Relaxed structures: Pnma LaGaO3(100) on Cmce BaSiN2(010)

1 cell of LaGaO3(100) on 1 of BaSiN2(010), with [001] along [100]; the film is strained by +1.6% and −2.5% in the plane and +0.5% along its normal. The learned potential PET-MAD placed the film on the substrate, for up to three pairs of terminations. DFT then relaxed up to 6 Å on each side of the interface, with the rest of the substrate held and the rest of the film rigid, and the same atoms of each slab alone.

The interface (16 Ba, 14 Ga, 14 La, 32 N, 42 O and 16 Si atoms), relaxed in r2SCAN+rVV10:
134
Lattice="5.5994 0 0 0 7.5741 0 0 0 56" pbc="T T F"
Ba 2.805 0.371 6.941
Ba 0.004 3.434 6.935
N 0 0.67 7.649
N 2.801 3.132 7.651
N 1.401 5.685 7.737
N 4.201 5.688 7.733
Si 2.802 4.818 8.215
Si 0.002 6.558 8.215
Si 0.003 1.087 9.375
Si 2.803 2.716 9.377
N 1.403 1.901 9.939
N 4.201 1.9 9.94
N 2.803 4.391 9.948
N 0.002 6.987 9.946
Ba 0.001 4.317 10.671
Ba 2.803 7.06 10.668
Ba 0 0.492 12.617
Ba 2.8 3.295 12.617
N 2.8 0.611 13.333
N 0 3.176 13.333
N 1.4 5.681 13.383
N 4.2 5.681 13.383
Si 0 4.85 13.928
Si 2.8 6.511 13.928
Si 2.8 1.063 15.048
Si 0 2.724 15.048
N 1.4 1.893 15.593
N 4.2 1.893 15.593
N 0 4.398 15.643
N 2.8 6.963 15.643
Ba 2.8 4.279 16.358
Ba 0 7.082 16.358
Ba 2.8 0.492 18.303
Ba 0 3.295 18.303
N 0 0.611 19.018
N 2.8 3.176 19.018
N 1.4 5.681 19.068
N 4.2 5.681 19.068
Si 2.8 4.85 19.613
Si 0 6.511 19.613
Si 0 1.063 20.734
Si 2.8 2.724 20.734
N 1.4 1.893 21.279
N 4.2 1.893 21.279
N 2.8 4.398 21.328
N 0 6.963 21.328
Ba 0 4.279 22.044
Ba 2.8 7.082 22.044
Ba 0.001 0.522 24
Ba 2.792 3.273 24.004
N 2.806 0.596 24.713
N 5.583 3.201 24.712
N 1.396 5.685 24.73
N 4.196 5.686 24.715
Si 5.591 4.873 25.291
Si 2.8 6.498 25.291
Si 2.8 1.032 26.455
Si 5.589 2.768 26.455
N 1.395 1.9 26.883
N 4.193 1.902 26.926
N 5.589 4.442 27.011
N 2.801 6.932 27.01
Ba 2.782 4.176 27.694
Ba 0.01 7.197 27.676
O 5.219 0.029 30.308
O 3.255 3.874 30.353
La 4.191 1.849 31.288
O 1.703 1.857 31.333
O 1.213 5.649 31.28
Ga 1.24 7.569 31.349
Ga 1.653 3.801 31.399
La 4.308 5.645 31.433
O 5.495 3.576 32.448
O 2.964 7.376 32.559
O 0.21 0.178 32.928
O 2.64 4.003 33.026
Ga 4.273 0.008 34.108
La 1.457 1.904 34.062
O 3.912 1.907 34.095
Ga 4.253 3.803 34.119
O 4.612 5.68 34.08
La 1.451 5.739 34.188
O 0.212 3.551 35.319
O 0.052 0.314 35.501
O 2.854 7.357 35.487
O 3.024 4.065 35.678
La 4.256 1.933 36.761
O 1.047 5.72 36.819
Ga 1.445 0.04 36.874
O 1.842 1.933 36.93
Ga 1.444 3.827 36.874
La 4.232 5.72 36.988
O 5.513 0.307 38.119
O 5.51 3.56 38.12
O 2.71 4.094 38.39
O 2.713 7.346 38.387
La 1.433 1.933 39.52
Ga 4.244 0.04 39.634
Ga 4.245 3.827 39.633
O 4.642 5.72 39.579
O 3.847 1.933 39.688
La 1.457 5.721 39.748
O 0.178 0.307 40.879
O 0.178 3.559 40.879
O 2.98 4.092 41.149
O 2.976 7.348 41.148
La 4.256 1.933 42.28
O 1.047 5.72 42.338
Ga 1.445 0.04 42.393
O 1.842 1.933 42.449
Ga 1.444 3.827 42.394
La 4.232 5.72 42.507
O 5.513 0.307 43.638
O 5.51 3.56 43.639
O 2.769 7.336 43.798
O 2.703 4.119 43.935
Ga 4.216 0.079 45.141
La 1.416 1.863 45.109
Ga 4.256 3.833 45.12
O 3.838 1.991 45.198
La 1.452 5.738 45.233
O 4.573 5.723 45.153
O 0.251 3.66 46.277
O 2.722 7.426 46.354
O 5.55 0.285 46.534
O 2.955 4.064 46.914
La 4.295 2.006 47.853
Ga 1.278 3.827 47.903
La 4.415 5.8 47.892
Ga 1.879 0.059 48.023
O 1.658 1.917 48.005
O 1.224 5.876 48.046
O 5.293 3.795 48.91
O 3.509 0.038 48.973

The strained slab of Pnma LaGaO3(100) alone (14 Ga, 14 La and 42 O atoms), relaxed in r2SCAN+rVV10:
70
Lattice="5.5994 0 0 0 7.5741 0 0 0 32" pbc="T T F"
O 5.092 0.049 6.692
O 3.219 3.851 6.738
O 1.653 1.825 7.643
Ga 1.113 0.007 7.683
La 4.13 1.853 7.717
La 4.238 5.649 7.744
O 1.213 5.689 7.651
Ga 1.631 3.808 7.752
O 5.508 3.601 8.765
O 2.936 7.385 8.955
O 0.189 0.194 9.309
O 2.619 3.983 9.39
La 1.443 1.901 10.429
O 4.6 5.677 10.435
Ga 4.25 0.004 10.467
O 3.913 1.922 10.456
Ga 4.236 3.817 10.486
La 1.434 5.75 10.521
O 0.203 3.554 11.671
O 0.036 0.315 11.864
O 2.846 7.367 11.851
O 3.017 4.07 12.044
La 4.247 1.938 13.119
Ga 1.436 0.044 13.232
Ga 1.435 3.832 13.232
O 1.038 5.725 13.177
O 1.833 1.938 13.288
La 4.223 5.725 13.346
O 5.504 0.311 14.477
O 5.501 3.564 14.478
O 2.701 4.099 14.748
O 2.704 7.351 14.745
La 1.424 1.938 15.878
O 4.633 5.725 15.937
Ga 4.235 0.044 15.992
O 3.838 1.938 16.046
Ga 4.236 3.831 15.991
La 1.448 5.725 16.105
O 0.169 0.312 17.237
O 0.169 3.564 17.237
O 2.971 4.097 17.507
O 2.967 7.353 17.506
La 4.247 1.938 18.638
O 1.038 5.725 18.696
Ga 1.436 0.044 18.751
O 1.833 1.938 18.807
Ga 1.435 3.832 18.752
La 4.223 5.725 18.865
O 5.504 0.311 19.996
O 5.501 3.564 19.997
O 2.76 7.341 20.156
O 2.694 4.124 20.293
Ga 4.207 0.084 21.499
La 1.407 1.868 21.467
Ga 4.247 3.837 21.478
O 4.564 5.727 21.511
O 3.829 1.995 21.556
La 1.443 5.743 21.591
O 0.242 3.665 22.635
O 2.712 7.431 22.712
O 5.541 0.29 22.892
O 2.946 4.069 23.272
La 4.286 2.01 24.211
Ga 1.269 3.832 24.261
La 4.406 5.805 24.25
Ga 1.87 0.063 24.381
O 1.649 1.921 24.363
O 1.215 5.881 24.404
O 3.5 0.043 25.331
O 5.284 3.8 25.268

The interface (16 Ba, 14 Ga, 14 La, 32 N, 42 O and 16 Si atoms), relaxed in r2SCAN+rVV10:
134
Lattice="5.5994 0 0 0 7.5741 0 0 0 56" pbc="T T F"
Ba 2.805 0.371 7.109
Ba 0.004 3.434 7.102
N 0 0.67 7.817
N 2.801 3.132 7.818
N 1.401 5.685 7.904
N 4.201 5.688 7.901
Si 2.802 4.818 8.383
Si 0.002 6.558 8.383
Si 0.003 1.087 9.543
Si 2.803 2.716 9.545
N 1.403 1.901 10.107
N 4.201 1.9 10.108
N 2.803 4.391 10.116
N 0.002 6.987 10.113
Ba 0.001 4.317 10.839
Ba 2.803 7.06 10.836
Ba 0 0.492 12.785
Ba 2.8 3.295 12.785
N 2.8 0.611 13.501
N 0 3.176 13.501
N 1.4 5.681 13.55
N 4.2 5.681 13.55
Si 0 4.85 14.095
Si 2.8 6.511 14.095
Si 2.8 1.063 15.216
Si 0 2.724 15.216
N 1.4 1.893 15.761
N 4.2 1.893 15.761
N 0 4.398 15.811
N 2.8 6.963 15.811
Ba 2.8 4.279 16.526
Ba 0 7.082 16.526
Ba 2.8 0.492 18.471
Ba 0 3.295 18.471
N 0 0.611 19.186
N 2.8 3.176 19.186
N 1.4 5.681 19.236
N 4.2 5.681 19.236
Si 2.8 4.85 19.781
Si 0 6.511 19.781
Si 0 1.063 20.901
Si 2.8 2.724 20.901
N 1.4 1.893 21.446
N 4.2 1.893 21.446
N 2.8 4.398 21.496
N 0 6.963 21.496
Ba 0 4.279 22.212
Ba 2.8 7.082 22.212
Ba 5.594 0.478 24.137
Ba 2.805 3.243 24.164
N 2.789 0.607 24.922
N 0.015 3.107 24.9
N 1.396 5.65 24.858
N 4.205 5.649 24.915
Si 0.015 4.791 25.43
Si 2.787 6.484 25.447
Si 2.793 0.999 26.698
Si 0.014 2.699 26.656
N 1.388 1.847 27.25
N 4.221 1.841 27.196
N 0.029 4.381 27.151
N 2.769 6.88 27.156
Ba 5.56 6.989 27.615
Ba 2.864 4.259 27.866
O 4.481 7.27 30.023
O 4.282 3.821 30.052
La 5.362 1.835 30.198
O 2.203 5.534 30.73
O 2.967 1.706 30.966
Ga 2.844 7.346 31.05
Ga 2.765 3.676 31.172
La 5.464 5.53 31.264
O 1.036 3.333 32.015
O 1.111 0.089 32.133
O 3.795 3.893 32.726
O 3.844 7.089 32.661
La 2.583 1.682 33.573
O 0.24 5.491 33.738
Ga 5.456 7.437 33.744
Ga 5.431 3.581 33.786
O 5.039 1.724 33.9
La 2.657 5.523 34.044
O 1.384 0.092 35.011
O 1.407 3.331 34.977
O 4.202 7.118 35.337
O 4.221 3.9 35.367
La 5.466 1.719 36.448
O 2.257 5.506 36.506
O 3.052 1.719 36.617
Ga 2.654 3.613 36.561
Ga 2.655 7.4 36.561
La 5.441 5.506 36.675
O 1.124 0.093 37.806
O 1.12 3.346 37.807
O 3.92 3.88 38.077
O 3.923 7.132 38.074
La 2.643 1.719 39.207
Ga 5.455 3.613 39.32
O 0.253 5.506 39.266
Ga 5.454 7.4 39.321
O 5.057 1.719 39.375
La 2.667 5.507 39.435
O 1.387 0.093 40.566
O 1.388 3.345 40.566
O 4.19 3.878 40.836
O 4.186 7.134 40.835
La 5.466 1.719 41.967
O 2.257 5.506 42.025
O 3.052 1.719 42.136
Ga 2.654 3.613 42.081
Ga 2.655 7.4 42.08
La 5.441 5.506 42.194
O 1.124 0.093 43.325
O 1.12 3.346 43.326
O 3.94 3.906 43.59
O 3.943 7.105 43.588
La 2.655 1.72 44.68
O 5.066 1.719 44.835
Ga 5.443 3.601 44.853
O 0.215 5.507 44.91
Ga 5.444 7.413 44.853
La 2.725 5.506 45.022
O 1.427 0.096 45.985
O 1.426 3.34 45.985
O 4.149 3.798 46.429
O 4.146 7.215 46.432
La 5.434 1.721 47.52
Ga 2.442 3.535 47.59
O 2.497 5.504 47.606
Ga 2.445 7.479 47.589
La 5.563 5.508 47.678
O 3.045 1.72 47.854
O 0.821 3.54 48.594
O 0.825 7.472 48.593

The strained slab of Pnma LaGaO3(100) alone (14 Ga, 14 La and 42 O atoms), relaxed in r2SCAN+rVV10:
70
Lattice="5.5994 0 0 0 7.5741 0 0 0 32" pbc="T T F"
O 4.465 3.448 6.744
O 4.465 7.089 6.744
O 2.265 5.268 7.498
La 5.365 1.481 7.611
O 2.794 1.481 7.71
Ga 2.85 3.447 7.741
Ga 2.85 7.089 7.74
La 5.468 5.268 7.804
O 1.148 3.19 8.871
O 1.149 7.347 8.87
O 3.868 3.644 9.349
O 3.867 6.893 9.348
La 2.586 1.481 10.302
O 5.089 1.482 10.404
Ga 5.45 3.384 10.472
O 0.229 5.268 10.479
Ga 5.45 7.152 10.471
La 2.635 5.268 10.64
O 1.369 3.084 11.707
O 1.369 7.452 11.707
O 4.19 3.624 12.017
O 4.19 6.912 12.016
La 5.455 1.481 13.121
Ga 2.642 3.375 13.235
O 2.246 5.268 13.179
Ga 2.644 7.162 13.235
O 3.041 1.481 13.29
La 5.43 5.268 13.348
O 1.109 3.108 14.48
O 1.112 7.429 14.479
O 3.911 6.894 14.748
O 3.909 3.642 14.751
La 2.631 1.481 15.881
O 0.241 5.268 15.94
O 5.046 1.481 16.048
Ga 5.444 3.375 15.993
Ga 5.443 7.162 15.995
La 2.656 5.269 16.108
O 1.377 3.107 17.239
O 1.376 7.429 17.239
O 4.178 3.64 17.51
O 4.175 6.896 17.508
La 5.455 1.481 18.64
O 2.246 5.268 18.698
O 3.041 1.481 18.809
Ga 2.642 3.375 18.754
Ga 2.644 7.162 18.754
La 5.43 5.268 18.868
O 1.109 3.108 20
O 1.112 7.429 19.999
O 3.929 3.668 20.263
O 3.932 6.867 20.262
La 2.644 1.482 21.354
O 5.055 1.481 21.508
Ga 5.432 3.363 21.526
Ga 5.433 7.175 21.526
O 0.203 5.269 21.583
La 2.714 5.268 21.695
O 1.414 3.102 22.659
O 1.416 7.432 22.658
O 4.138 3.56 23.103
O 4.135 6.976 23.106
La 5.423 1.483 24.193
Ga 2.431 3.296 24.264
O 2.486 5.266 24.279
Ga 2.433 7.241 24.263
La 5.552 5.27 24.352
O 3.033 1.482 24.527
O 0.81 3.302 25.267
O 0.813 7.234 25.267
